Relaxed point defects in Rb4SnO3 (Pbca)

Each is one defect in a periodic cell, named by the atoms that it adds and removes. Nearby atoms may have rearranged, and its site needn't be the most stable one. Unless it was free, the lattice is the bulk crystal's, which may come from another functional.

One Rb vacancy (O48Rb63Sn16, charge -1), loosely relaxed in r2SCAN+rVV10:
127
Lattice="13.3274 0 0 6.6637 -11.544 0 0 0 -19.7966" pbc="T T T"
Rb 14.908 -10.898 -19.057
Rb 8.471 -5.033 -19.009
Rb 15.093 -5.024 -19.002
Rb 8.158 -10.827 -18.869
Rb 11.518 -9.334 -18.743
Rb 5.248 -3.54 -18.726
Rb 11.926 -3.535 -18.67
Rb 18.199 -9.403 -18.595
O 6.922 -7.363 -18.478
O 13.644 -7.438 -18.397
O 9.636 -1.821 -18.403
O 3.018 -1.726 -18.374
O 12.351 -0.409 -17.979
O 4.191 -5.986 -17.854
O 5.826 -0.356 -17.919
O 10.876 -6.09 -17.84
Sn 5.912 -6.545 -16.887
Sn 10.695 -0.877 -16.893
Sn 4.128 -0.833 -16.887
O 9.97 -10.526 -16.752
Sn 12.601 -6.573 -16.85
O 16.352 -10.63 -16.735
O 6.89 -4.746 -16.691
O 13.535 -4.742 -16.661
Rb 9.034 -7.925 -16.61
Rb 15.842 -7.826 -16.609
Rb 7.511 -2.029 -16.554
Rb 14.13 -1.755 -16.453
Rb 13.471 -10.235 -15.784
Rb 9.786 -4.498 -15.782
Rb 3.06 -4.374 -15.81
Rb 17.086 -10.298 -14.046
Rb 9.843 -10.216 -14.01
Rb 6.428 -4.464 -13.93
Rb 13.146 -4.469 -13.916
Rb 5.928 -7.878 -13.212
Rb 12.477 -7.856 -13.128
Rb 4.181 -1.984 -13.12
Rb 10.829 -2.047 -13.109
O 13.085 -10.576 -13.015
O 3.562 -4.765 -13.033
O 10.248 -4.776 -12.986
O 6.479 -10.566 -12.872
Sn 15.977 -6.603 -12.867
Sn 9.288 -6.585 -12.825
Sn 0.71 -0.839 -12.752
Sn 7.408 -0.822 -12.849
O 14.255 -6.105 -11.86
O 9.118 -0.274 -11.862
O 7.569 -6.055 -11.843
O 2.445 -0.341 -11.773
O 10.31 -7.474 -11.274
O 17.019 -7.482 -11.324
O 6.383 -1.716 -11.293
O 12.996 -1.773 -11.229
Rb 14.808 -9.33 -11.055
Rb 8.556 -3.567 -10.995
Rb 15.23 -3.582 -11.008
Rb 8.139 -9.357 -10.93
Rb 18.195 -10.864 -10.656
Rb 11.54 -10.838 -10.718
Rb 5.124 -5.095 -10.703
Rb 11.81 -5.068 -10.676
Rb 8.437 -0.675 -9.156
Rb 8.228 -6.458 -9.134
Rb 14.89 -6.48 -9.145
Rb 1.761 -0.721 -9.1
Rb 4.792 -7.986 -8.815
Rb 11.456 -7.986 -8.808
Rb 5.198 -2.205 -8.834
Rb 11.866 -2.213 -8.767
O 13.661 -9.811 -8.505
O 9.677 -4.056 -8.477
O 3.008 -4.045 -8.484
O 6.982 -9.808 -8.423
O 10.912 -11.251 -7.97
O 5.752 -5.492 -7.967
O 17.574 -11.26 -7.93
O 12.42 -5.496 -7.949
Sn 12.622 -10.721 -6.977
Sn 4.052 -4.954 -6.963
Sn 19.266 -10.724 -6.907
Sn 10.711 -4.967 -6.949
O 9.756 -6.777 -6.78
O 16.417 -6.762 -6.788
O 6.905 -0.994 -6.805
Rb 9.19 -9.521 -6.678
Rb 15.847 -9.511 -6.689
Rb 7.471 -3.747 -6.708
Rb 14.146 -3.749 -6.69
O 13.568 -0.99 -6.74
Rb 6.858 -7.115 -5.894
Rb 13.528 -7.098 -5.88
Rb 3.145 -1.324 -5.885
Rb 9.783 -1.336 -5.896
Rb 10.182 -7.102 -3.991
Rb 16.862 -7.084 -4.003
Rb 6.457 -1.333 -4.023
Rb 13.156 -1.321 -3.982
Rb 5.842 -9.508 -3.17
Rb 12.523 -9.499 -3.226
Rb 4.125 -3.734 -3.193
Rb 10.802 -3.736 -3.218
O 10.215 -0.982 -3.157
O 6.416 -6.773 -3.123
O 13.076 -6.749 -3.109
O 3.543 -0.986 -3.123
Sn 7.372 -4.962 -2.966
Sn 9.268 -10.708 -2.936
Sn 15.936 -10.711 -2.943
Sn 14.046 -4.941 -2.949
O 14.222 -11.264 -1.972
O 9.075 -5.476 -1.952
O 7.584 -11.218 -1.893
O 15.737 -5.484 -1.934
O 10.34 -9.781 -1.452
O 6.332 -4.026 -1.464
O 16.97 -9.832 -1.391
O 13.003 -4.007 -1.445
Rb 8.129 -7.977 -1.076
Rb 14.786 -7.973 -1.065
Rb 1.859 -2.166 -1.053
Rb 8.534 -2.219 -1.117
Rb 11.551 -6.419 -0.751
Rb 5.091 -0.678 -0.793
Rb 11.757 -0.724 -0.828
Rb 4.888 -6.485 -0.742

One Rb vacancy (O48Rb63Sn16, charge +1), loosely relaxed in r2SCAN+rVV10:
127
Lattice="13.3274 0 0 6.6637 -11.544 0 0 0 -19.7966" pbc="T T T"
Rb 14.898 -10.895 -19.057
Rb 8.471 -5.031 -19.012
Rb 15.099 -5.02 -19.008
Rb 8.153 -10.828 -18.867
Rb 11.521 -9.331 -18.754
Rb 5.246 -3.537 -18.739
Rb 11.919 -3.528 -18.681
Rb 18.199 -9.398 -18.612
O 6.93 -7.378 -18.455
O 13.657 -7.459 -18.353
O 9.615 -1.853 -18.349
O 3.001 -1.748 -18.33
O 12.337 -0.423 -17.965
O 5.818 -0.375 -17.916
O 10.883 -6.101 -17.833
O 4.195 -5.993 -17.85
Sn 5.92 -6.519 -16.908
Sn 10.674 -0.852 -16.905
Sn 4.122 -0.823 -16.886
Sn 12.608 -6.553 -16.849
O 16.343 -10.626 -16.725
O 9.978 -10.52 -16.744
O 6.893 -4.743 -16.684
O 13.53 -4.732 -16.657
Rb 9.041 -7.93 -16.608
Rb 15.863 -7.838 -16.612
Rb 7.488 -2.046 -16.545
Rb 14.12 -1.775 -16.452
Rb 13.463 -10.223 -15.799
Rb 9.787 -4.488 -15.787
Rb 3.066 -4.37 -15.82
Rb 17.064 -10.281 -14.023
Rb 9.89 -10.209 -13.989
Rb 6.438 -4.456 -13.917
Rb 13.145 -4.456 -13.896
Rb 5.945 -7.88 -13.226
Rb 12.49 -7.853 -13.126
Rb 10.807 -2.056 -13.106
Rb 4.165 -1.998 -13.121
O 13.068 -10.57 -13.029
O 3.568 -4.761 -13.043
O 10.251 -4.772 -12.993
O 6.457 -10.571 -12.873
Sn 15.985 -6.585 -12.868
Sn 9.296 -6.571 -12.824
Sn 0.694 -0.829 -12.77
Sn 7.396 -0.8 -12.846
O 7.577 -6.064 -11.851
O 14.268 -6.112 -11.865
O 9.105 -0.274 -11.868
O 2.421 -0.35 -11.793
O 17.035 -7.513 -11.379
O 10.318 -7.498 -11.308
O 12.989 -1.799 -11.282
O 6.37 -1.738 -11.335
Rb 14.801 -9.321 -11.04
Rb 8.553 -3.567 -10.984
Rb 15.234 -3.582 -10.999
Rb 8.135 -9.342 -10.921
Rb 11.538 -10.838 -10.709
Rb 5.128 -5.103 -10.7
Rb 11.808 -5.074 -10.671
Rb 18.178 -10.857 -10.642
Rb 8.22 -6.457 -9.123
Rb 14.878 -6.477 -9.132
Rb 1.774 -0.717 -9.086
Rb 8.444 -0.679 -9.143
Rb 4.782 -7.985 -8.824
Rb 11.448 -7.984 -8.808
Rb 5.212 -2.207 -8.837
Rb 11.877 -2.218 -8.773
O 13.659 -9.81 -8.509
O 9.678 -4.051 -8.481
O 3.011 -4.042 -8.488
O 6.983 -9.803 -8.43
O 10.909 -11.252 -7.975
O 5.752 -5.49 -7.969
O 12.421 -5.491 -7.951
O 17.571 -11.262 -7.932
Sn 12.622 -10.732 -6.992
Sn 4.049 -4.96 -6.974
Sn 10.709 -4.969 -6.96
Sn 19.274 -10.739 -6.93
O 9.754 -6.772 -6.783
O 16.415 -6.762 -6.796
O 6.908 -0.996 -6.809
Rb 9.191 -9.518 -6.674
Rb 15.842 -9.512 -6.685
Rb 7.473 -3.747 -6.701
Rb 14.147 -3.75 -6.682
O 13.575 -0.994 -6.748
Rb 6.853 -7.112 -5.892
Rb 13.518 -7.097 -5.876
Rb 3.157 -1.326 -5.884
Rb 9.789 -1.337 -5.892
Rb 10.178 -7.099 -4.001
Rb 16.855 -7.078 -4.015
Rb 6.469 -1.33 -4.031
Rb 13.169 -1.318 -3.994
Rb 5.845 -9.502 -3.177
Rb 12.526 -9.495 -3.234
Rb 4.128 -3.732 -3.202
Rb 10.808 -3.733 -3.224
O 6.417 -6.768 -3.116
O 13.077 -6.745 -3.097
O 3.541 -0.981 -3.115
O 10.221 -0.981 -3.144
Sn 9.27 -10.708 -2.928
Sn 15.944 -10.716 -2.927
Sn 7.371 -4.967 -2.943
Sn 14.044 -4.945 -2.932
O 14.226 -11.26 -1.965
O 7.587 -11.211 -1.886
O 9.08 -5.469 -1.946
O 15.74 -5.479 -1.928
O 6.334 -4.018 -1.456
O 10.341 -9.778 -1.449
O 16.974 -9.833 -1.381
O 13.007 -4.007 -1.43
Rb 8.123 -7.976 -1.076
Rb 14.782 -7.974 -1.062
Rb 1.871 -2.167 -1.051
Rb 8.546 -2.218 -1.108
Rb 4.881 -6.484 -0.752
Rb 11.538 -6.422 -0.764
Rb 5.108 -0.676 -0.81
Rb 11.779 -0.723 -0.836

One Rb vacancy (O48Rb63Sn16, atomic moments summing to 0.7 μB), loosely relaxed in r2SCAN+rVV10:
127
Lattice="13.3274 0 0 6.6637 -11.544 0 0 0 -19.7966" pbc="T T T"
Rb 14.899 -10.891 -19.06
Rb 8.469 -5.023 -19.016
Rb 15.094 -5.014 -19.012
Rb 8.164 -10.832 -18.884
Rb 11.52 -9.33 -18.751
Rb 5.241 -3.528 -18.732
Rb 11.925 -3.531 -18.678
Rb 18.201 -9.405 -18.604
O 6.926 -7.384 -18.452
O 13.654 -7.446 -18.37
O 9.616 -1.843 -18.363
O 3.003 -1.731 -18.348
O 12.343 -0.43 -17.971
O 5.816 -0.366 -17.919
O 10.882 -6.09 -17.832
O 4.19 -5.989 -17.847
Sn 5.913 -6.528 -16.896
Sn 10.678 -0.855 -16.909
Sn 4.118 -0.822 -16.884
O 9.969 -10.513 -16.755
Sn 12.607 -6.556 -16.848
O 16.354 -10.621 -16.725
O 6.89 -4.746 -16.68
O 13.534 -4.731 -16.659
Rb 9.045 -7.917 -16.618
Rb 15.846 -7.83 -16.611
Rb 7.486 -2.036 -16.544
Rb 14.12 -1.772 -16.45
Rb 13.457 -10.227 -15.784
Rb 9.782 -4.493 -15.783
Rb 3.062 -4.367 -15.816
Rb 17.084 -10.289 -14.026
Rb 9.808 -10.206 -14.015
Rb 6.434 -4.455 -13.915
Rb 13.142 -4.471 -13.902
Rb 5.944 -7.88 -13.217
Rb 12.478 -7.863 -13.126
Rb 10.816 -2.064 -13.105
Rb 4.18 -1.987 -13.122
O 13.101 -10.569 -13.018
O 3.571 -4.76 -13.039
O 10.251 -4.78 -12.995
O 6.48 -10.566 -12.865
Sn 15.989 -6.589 -12.868
Sn 9.291 -6.582 -12.829
Sn 0.696 -0.839 -12.76
Sn 7.417 -0.81 -12.848
O 7.574 -6.06 -11.851
O 14.266 -6.116 -11.87
O 9.127 -0.277 -11.869
O 2.429 -0.357 -11.787
O 17.036 -7.506 -11.364
O 10.314 -7.49 -11.297
O 12.988 -1.793 -11.261
O 6.384 -1.727 -11.322
Rb 14.814 -9.326 -11.047
Rb 8.555 -3.571 -10.988
Rb 15.235 -3.586 -11.005
Rb 8.146 -9.353 -10.916
Rb 11.546 -10.837 -10.717
Rb 5.125 -5.099 -10.696
Rb 11.805 -5.076 -10.667
Rb 18.191 -10.856 -10.636
Rb 8.226 -6.463 -9.125
Rb 14.885 -6.479 -9.134
Rb 1.771 -0.724 -9.086
Rb 8.44 -0.679 -9.148
Rb 4.786 -7.983 -8.816
Rb 11.449 -7.988 -8.803
Rb 5.21 -2.204 -8.833
Rb 11.872 -2.216 -8.761
O 13.658 -9.815 -8.513
O 9.683 -4.062 -8.487
O 3.013 -4.047 -8.496
O 6.981 -9.813 -8.441
O 10.909 -11.252 -7.978
O 5.757 -5.493 -7.97
O 12.424 -5.499 -7.951
O 17.567 -11.262 -7.93
Sn 12.618 -10.723 -6.983
Sn 4.053 -4.956 -6.972
Sn 10.715 -4.967 -6.953
Sn 19.27 -10.732 -6.926
O 9.755 -6.774 -6.782
O 16.418 -6.762 -6.793
O 6.906 -0.993 -6.811
Rb 9.187 -9.523 -6.672
Rb 15.841 -9.513 -6.681
Rb 14.152 -3.753 -6.682
Rb 7.479 -3.749 -6.701
O 13.573 -0.995 -6.748
Rb 6.855 -7.111 -5.888
Rb 13.522 -7.098 -5.874
Rb 3.151 -1.323 -5.881
Rb 9.788 -1.335 -5.89
Rb 10.179 -7.099 -4
Rb 16.857 -7.079 -4.014
Rb 6.463 -1.327 -4.034
Rb 13.163 -1.318 -3.997
Rb 5.835 -9.506 -3.18
Rb 12.516 -9.499 -3.233
Rb 4.131 -3.733 -3.201
Rb 10.811 -3.738 -3.229
O 6.415 -6.766 -3.115
O 13.077 -6.745 -3.102
O 3.54 -0.98 -3.117
O 10.217 -0.979 -3.145
Sn 7.372 -4.958 -2.951
Sn 9.264 -10.703 -2.931
Sn 15.936 -10.709 -2.936
Sn 14.047 -4.941 -2.936
O 14.219 -11.261 -1.969
O 7.578 -11.214 -1.889
O 9.08 -5.471 -1.946
O 15.743 -5.48 -1.929
O 10.335 -9.783 -1.44
O 16.965 -9.84 -1.377
O 6.334 -4.028 -1.444
O 13.006 -4.009 -1.428
Rb 8.119 -7.972 -1.081
Rb 14.782 -7.965 -1.072
Rb 1.869 -2.163 -1.06
Rb 8.537 -2.215 -1.117
Rb 11.545 -6.423 -0.761
Rb 5.099 -0.677 -0.807
Rb 11.776 -0.721 -0.837
Rb 4.885 -6.482 -0.749

O in place of one Sn atom (O49Rb64Sn15), loosely relaxed in r2SCAN+rVV10:
128
Lattice="13.3274 0 0 6.6637 -11.544 0 0 0 -19.7966" pbc="T T T"
Rb 8.213 -10.683 -19.135
Rb 15.087 -4.972 -19.064
Rb 14.895 -10.896 -19.025
Rb 8.527 -5.083 -18.785
Rb 5.256 -3.62 -18.816
Rb 18.104 -9.431 -18.661
Rb 11.396 -9.224 -18.661
Rb 11.893 -3.538 -18.697
O 3.091 -1.679 -18.523
O 6.944 -7.485 -18.415
O 13.623 -7.414 -18.423
O 9.659 -1.805 -18.282
O 4.205 -6.021 -17.895
O 12.389 -0.33 -17.86
O 10.917 -6.046 -17.789
O 5.768 -0.191 -17.847
Sn 5.891 -6.599 -16.887
Sn 4.05 -0.8 -16.925
Sn 12.643 -6.556 -16.83
Sn 10.711 -0.848 -16.8
O 9.71 -10.559 -16.712
O 16.409 -10.578 -16.662
O 6.811 -4.77 -16.661
O 13.58 -4.736 -16.678
Rb 14.206 -1.992 -16.681
Rb 9.136 -7.803 -16.571
Rb 15.831 -7.794 -16.634
Rb 7.429 -2.023 -16.565
Rb 6.854 -10.256 -15.796
Rb 13.555 -10.21 -15.766
Rb 3.152 -4.436 -15.791
Rb 9.84 -4.413 -15.707
Rb 10.196 -10.249 -13.935
Rb 16.855 -10.228 -13.906
Rb 6.47 -4.484 -13.896
Rb 13.174 -4.417 -13.912
Rb 5.846 -7.823 -13.118
Rb 12.512 -7.811 -13.119
Rb 4.162 -2.038 -13.141
Rb 10.814 -2.042 -13.081
O 6.432 -10.572 -13.025
O 13.076 -10.584 -13.011
O 3.584 -4.797 -13.028
O 10.224 -4.803 -12.979
Sn 15.939 -6.602 -12.863
Sn 0.73 -0.838 -12.863
Sn 9.278 -6.623 -12.818
Sn 7.382 -0.846 -12.835
O 14.236 -6.059 -11.863
O 2.434 -0.311 -11.855
O 7.575 -6.111 -11.806
O 9.083 -0.3 -11.836
O 10.326 -7.526 -11.296
O 16.966 -7.519 -11.333
O 6.346 -1.76 -11.31
O 13.026 -1.758 -11.334
Rb 8.116 -9.367 -11.004
Rb 14.771 -9.359 -11.001
Rb 8.53 -3.617 -10.972
Rb 15.234 -3.57 -11.017
Rb 11.55 -10.876 -10.665
Rb 18.227 -10.882 -10.682
Rb 5.102 -5.101 -10.673
Rb 11.782 -5.106 -10.679
Rb 14.868 -6.469 -9.159
Rb 8.209 -6.536 -9.062
Rb 1.789 -0.726 -9.126
Rb 8.415 -0.746 -9.142
Rb 4.79 -8.001 -8.838
Rb 11.442 -8.003 -8.79
Rb 11.873 -2.25 -8.824
Rb 5.203 -2.238 -8.8
O 6.962 -9.868 -8.518
O 13.624 -9.875 -8.506
O 3.024 -4.075 -8.522
O 9.626 -4.065 -8.443
O 17.543 -11.309 -7.995
O 5.769 -5.513 -7.966
O 12.395 -5.475 -7.95
O 10.891 -11.299 -7.938
Sn 12.606 -10.774 -6.958
Sn 19.251 -10.778 -6.991
Sn 4.044 -4.997 -6.988
O 16.394 -6.796 -6.869
Sn 10.703 -4.949 -6.936
O 6.888 -1.057 -6.77
O 13.556 -1.042 -6.822
Rb 9.155 -9.537 -6.69
Rb 15.825 -9.537 -6.739
O 9.8 -6.779 -6.715
Rb 14.175 -3.769 -6.708
Rb 7.471 -3.832 -6.636
Rb 13.454 -7.11 -5.894
Rb 9.763 -1.299 -5.899
Rb 6.713 -7.258 -5.825
Rb 3.164 -1.37 -5.816
Rb 16.523 -7.282 -4.087
Rb 13.199 -1.307 -4.063
Rb 10.116 -6.963 -3.961
Rb 6.36 -1.34 -3.994
O 5.789 -7.033 -3.346
Rb 5.678 -9.692 -3.245
Rb 12.445 -9.518 -3.234
Rb 4.942 -4.516 -3.244
Rb 10.906 -3.638 -3.249
O 3.734 -0.62 -3.207
O 13.054 -6.71 -3.112
O 10.233 -0.989 -3.123
Sn 14.085 -4.916 -2.965
Sn 15.851 -10.773 -2.899
Sn 9.21 -10.506 -2.941
O 7.854 -4.579 -2.28
O 7.612 -11.313 -1.966
O 15.78 -5.464 -1.958
O 14.141 -11.35 -1.938
O 9.148 -5.056 -1.732
O 10.198 -9.515 -1.419
Rb 7.788 -7.486 -1.413
O 13.054 -3.979 -1.439
Rb 2.15 -2.231 -1.352
O 16.844 -9.904 -1.318
O 6.881 -4.327 -1.188
Rb 14.692 -7.97 -1.095
Rb 8.66 -2.197 -1.044
Rb 4.665 -6.753 -0.789
Rb 11.865 -0.733 -0.803
Rb 11.535 -6.409 -0.747
Rb 5.014 -0.468 -0.735

O in place of one Sn atom (O49Rb64Sn15, charge -2), relaxed in r2SCAN+rVV10:
128
Lattice="13.3274 0 0 6.6637 -11.544 0 0 0 -19.7966" pbc="T T T"
Rb 14.986 -11.097 -19.118
Rb 15.255 -5.096 -19.085
Rb 8.257 -10.826 -19.049
Rb 18.192 -9.209 -18.85
Rb 8.657 -4.966 -18.84
Rb 11.968 -3.664 -18.778
Rb 11.492 -9.311 -18.658
Rb 5.215 -3.413 -18.565
O 7.131 -7.472 -18.325
O 13.756 -7.514 -18.326
O 9.763 -1.887 -18.258
O 3 -1.665 -18.238
O 4.361 -6.07 -17.927
O 12.422 -0.211 -17.863
O 11.027 -6.074 -17.756
O 5.762 -0.235 -17.712
Sn 6.02 -6.576 -16.859
Sn 12.746 -6.59 -16.8
Sn 10.774 -0.816 -16.826
O 16.399 -10.591 -16.685
O 13.694 -4.769 -16.665
Sn 4.043 -0.748 -16.737
O 9.756 -10.478 -16.595
Rb 15.972 -7.826 -16.644
O 6.971 -4.774 -16.569
Rb 7.519 -2.003 -16.554
Rb 14.134 -2.007 -16.604
Rb 9.259 -7.758 -16.531
Rb 3.186 -4.443 -15.864
Rb 6.9 -10.183 -15.821
Rb 13.61 -10.171 -15.792
Rb 9.897 -4.394 -15.761
Rb 10.209 -10.192 -13.853
Rb 16.869 -10.238 -13.914
Rb 6.472 -4.423 -13.897
Rb 13.197 -4.426 -13.926
Rb 5.866 -7.798 -13.143
Rb 12.523 -7.821 -13.099
O 3.525 -4.791 -13.07
Rb 4.131 -2.03 -13.094
Rb 10.824 -2.042 -13.095
O 13.11 -10.561 -12.965
O 6.43 -10.528 -12.984
O 10.254 -4.782 -12.974
Sn 15.919 -6.615 -12.894
Sn 9.294 -6.596 -12.824
Sn 0.72 -0.796 -12.834
Sn 7.387 -0.836 -12.825
O 7.576 -6.058 -11.85
O 14.23 -6.081 -11.856
O 2.417 -0.269 -11.812
O 9.092 -0.325 -11.805
O 16.973 -7.526 -11.382
O 10.314 -7.504 -11.277
O 6.338 -1.763 -11.31
O 13.001 -1.722 -11.313
Rb 15.176 -3.566 -11.051
Rb 14.794 -9.384 -10.96
Rb 8.542 -3.567 -10.974
Rb 8.103 -9.329 -10.929
Rb 18.216 -10.903 -10.653
Rb 5.062 -5.063 -10.734
Rb 11.774 -5.118 -10.66
Rb 11.571 -10.89 -10.619
Rb 14.78 -6.498 -9.119
Rb 8.175 -6.401 -9.127
Rb 8.424 -0.791 -9.059
Rb 1.777 -0.707 -9.092
Rb 4.716 -8.013 -8.919
Rb 5.218 -2.265 -8.775
Rb 11.857 -2.269 -8.793
Rb 11.385 -8.03 -8.74
O 2.924 -4.098 -8.626
O 13.618 -9.919 -8.491
O 6.937 -9.838 -8.427
O 9.583 -3.994 -8.412
O 5.705 -5.453 -8.073
O 17.53 -11.326 -7.97
O 10.87 -11.283 -7.918
O 12.322 -5.499 -7.93
Sn 3.977 -4.964 -7.071
Sn 12.597 -10.794 -6.919
Sn 19.229 -10.823 -6.932
O 16.442 -6.823 -6.919
Sn 10.615 -4.967 -6.915
O 9.646 -6.764 -6.825
O 13.535 -1.087 -6.812
Rb 15.818 -9.534 -6.656
Rb 14.118 -3.804 -6.683
O 6.83 -1.095 -6.741
Rb 9.195 -9.498 -6.523
Rb 7.292 -3.937 -6.354
Rb 6.566 -7.386 -6.198
Rb 3.113 -1.354 -5.852
Rb 9.731 -1.405 -5.865
Rb 13.362 -7.122 -5.763
Rb 16.917 -7.081 -4.084
O 6.177 -5.765 -4.076
Rb 8.921 -6.396 -3.951
Rb 13.181 -1.392 -3.966
Rb 6.394 -1.233 -3.814
O 6.335 -7.142 -3.491
Rb 4.339 -3.716 -3.413
O 3.636 -0.746 -3.239
Rb 5.817 -9.679 -3.132
Rb 12.383 -9.361 -3.138
O 13.447 -6.785 -3.058
Rb 11.059 -3.865 -3.07
O 10.195 -1.094 -3.15
Sn 15.958 -10.785 -2.965
Sn 9.213 -10.606 -2.878
Sn 14.317 -4.944 -2.922
O 14.218 -11.127 -1.979
O 16.033 -5.458 -1.955
O 7.59 -11.392 -1.897
O 9.478 -5.306 -1.554
O 17.001 -10.013 -1.374
O 13.314 -4.042 -1.374
O 10.209 -9.742 -1.297
O 5.829 -3.087 -1.317
Rb 8.446 -2.597 -1.314
Rb 5.472 -5.806 -1.13
Rb 2.284 -2.234 -1.133
Rb 15.038 -7.998 -1.048
Rb 8.254 -7.748 -1.025
Rb 11.769 -6.547 -0.796
Rb 11.754 -0.837 -0.749
Rb 5.172 -0.568 -0.71

O in place of one Sn atom (O49Rb64Sn15, charge -1, atomic moments summing to 0.8 μB), relaxed in r2SCAN+rVV10:
128
Lattice="13.3274 0 0 6.6637 -11.544 0 0 0 -19.7966" pbc="T T T"
Rb 14.976 -11.038 -19.087
Rb 15.232 -5.091 -19.065
Rb 8.246 -10.836 -19.028
Rb 18.199 -9.232 -18.826
Rb 8.665 -4.962 -18.817
Rb 11.974 -3.649 -18.757
Rb 11.502 -9.291 -18.639
Rb 5.231 -3.424 -18.54
O 7.124 -7.447 -18.365
O 13.754 -7.505 -18.343
O 9.754 -1.86 -18.31
O 3.028 -1.67 -18.275
O 4.36 -6.052 -17.968
O 12.439 -0.232 -17.873
O 11.025 -6.082 -17.78
O 5.773 -0.24 -17.743
Sn 6.012 -6.57 -16.884
Sn 10.778 -0.825 -16.851
Sn 12.741 -6.592 -16.807
Sn 4.058 -0.754 -16.755
O 16.422 -10.59 -16.697
O 13.685 -4.771 -16.669
O 9.759 -10.491 -16.62
Rb 15.974 -7.825 -16.647
O 6.95 -4.758 -16.604
Rb 14.156 -2.012 -16.592
Rb 9.246 -7.767 -16.533
Rb 7.54 -1.988 -16.534
Rb 6.883 -10.194 -15.795
Rb 13.608 -10.175 -15.772
Rb 3.183 -4.458 -15.841
Rb 9.904 -4.415 -15.736
Rb 10.202 -10.202 -13.856
Rb 16.862 -10.242 -13.909
Rb 6.472 -4.427 -13.905
Rb 13.189 -4.43 -13.92
Rb 5.858 -7.796 -13.147
Rb 12.509 -7.821 -13.098
O 3.526 -4.796 -13.071
Rb 4.127 -2.03 -13.098
Rb 10.818 -2.042 -13.093
O 13.098 -10.565 -12.968
O 6.415 -10.532 -12.979
O 10.25 -4.785 -12.97
Sn 15.915 -6.617 -12.891
Sn 9.284 -6.596 -12.823
Sn 0.71 -0.797 -12.828
Sn 7.382 -0.836 -12.821
O 14.227 -6.084 -11.855
O 7.568 -6.056 -11.848
O 2.41 -0.268 -11.813
O 9.085 -0.322 -11.802
O 16.969 -7.533 -11.385
O 10.301 -7.503 -11.275
O 6.332 -1.764 -11.309
O 12.997 -1.721 -11.304
Rb 14.783 -9.378 -10.961
Rb 8.54 -3.565 -10.963
Rb 15.175 -3.569 -11.05
Rb 8.088 -9.326 -10.928
Rb 18.201 -10.906 -10.653
Rb 5.064 -5.073 -10.739
Rb 11.773 -5.123 -10.66
Rb 11.558 -10.89 -10.624
Rb 14.777 -6.495 -9.125
Rb 8.175 -6.398 -9.129
Rb 8.411 -0.777 -9.065
Rb 1.761 -0.707 -9.104
Rb 4.715 -8.019 -8.918
Rb 5.211 -2.265 -8.788
Rb 11.849 -2.268 -8.793
Rb 11.37 -8.034 -8.743
O 2.911 -4.087 -8.604
O 13.61 -9.904 -8.474
O 6.943 -9.816 -8.403
O 9.57 -3.983 -8.381
O 5.694 -5.453 -8.067
O 17.539 -11.316 -7.958
O 10.861 -11.279 -7.918
O 12.312 -5.505 -7.929
Sn 3.969 -4.964 -7.068
Sn 12.586 -10.796 -6.919
Sn 19.233 -10.812 -6.922
O 16.431 -6.82 -6.904
Sn 10.613 -4.976 -6.909
O 9.624 -6.762 -6.801
O 13.539 -1.074 -6.801
Rb 15.814 -9.534 -6.668
Rb 14.105 -3.8 -6.694
O 6.824 -1.095 -6.735
Rb 9.178 -9.501 -6.536
Rb 7.304 -3.925 -6.392
Rb 6.55 -7.361 -6.184
Rb 3.102 -1.351 -5.882
Rb 9.737 -1.402 -5.89
Rb 13.377 -7.12 -5.785
Rb 16.893 -7.106 -4.079
Rb 8.949 -6.428 -3.969
O 6.176 -5.769 -4.003
Rb 13.172 -1.393 -3.986
Rb 6.44 -1.256 -3.86
Rb 4.308 -3.734 -3.486
O 6.337 -7.141 -3.431
Rb 12.447 -9.362 -3.159
O 3.66 -0.794 -3.221
Rb 5.818 -9.689 -3.129
O 13.465 -6.783 -3.053
Rb 11.058 -3.856 -3.1
O 10.198 -1.096 -3.145
Sn 15.954 -10.791 -2.949
Sn 9.259 -10.647 -2.867
Sn 14.317 -4.936 -2.92
O 14.22 -11.175 -1.957
O 7.622 -11.386 -1.913
O 16.044 -5.423 -1.95
O 9.444 -5.276 -1.564
O 17.01 -10.014 -1.374
O 13.296 -4.036 -1.381
O 5.894 -3.101 -1.371
O 10.264 -9.775 -1.316
Rb 8.555 -2.473 -1.23
Rb 5.408 -5.86 -1.075
Rb 2.244 -2.257 -1.122
Rb 15.07 -7.977 -1.032
Rb 8.267 -7.767 -1.034
Rb 11.775 -6.522 -0.797
Rb 11.777 -0.83 -0.754
Rb 5.16 -0.566 -0.711
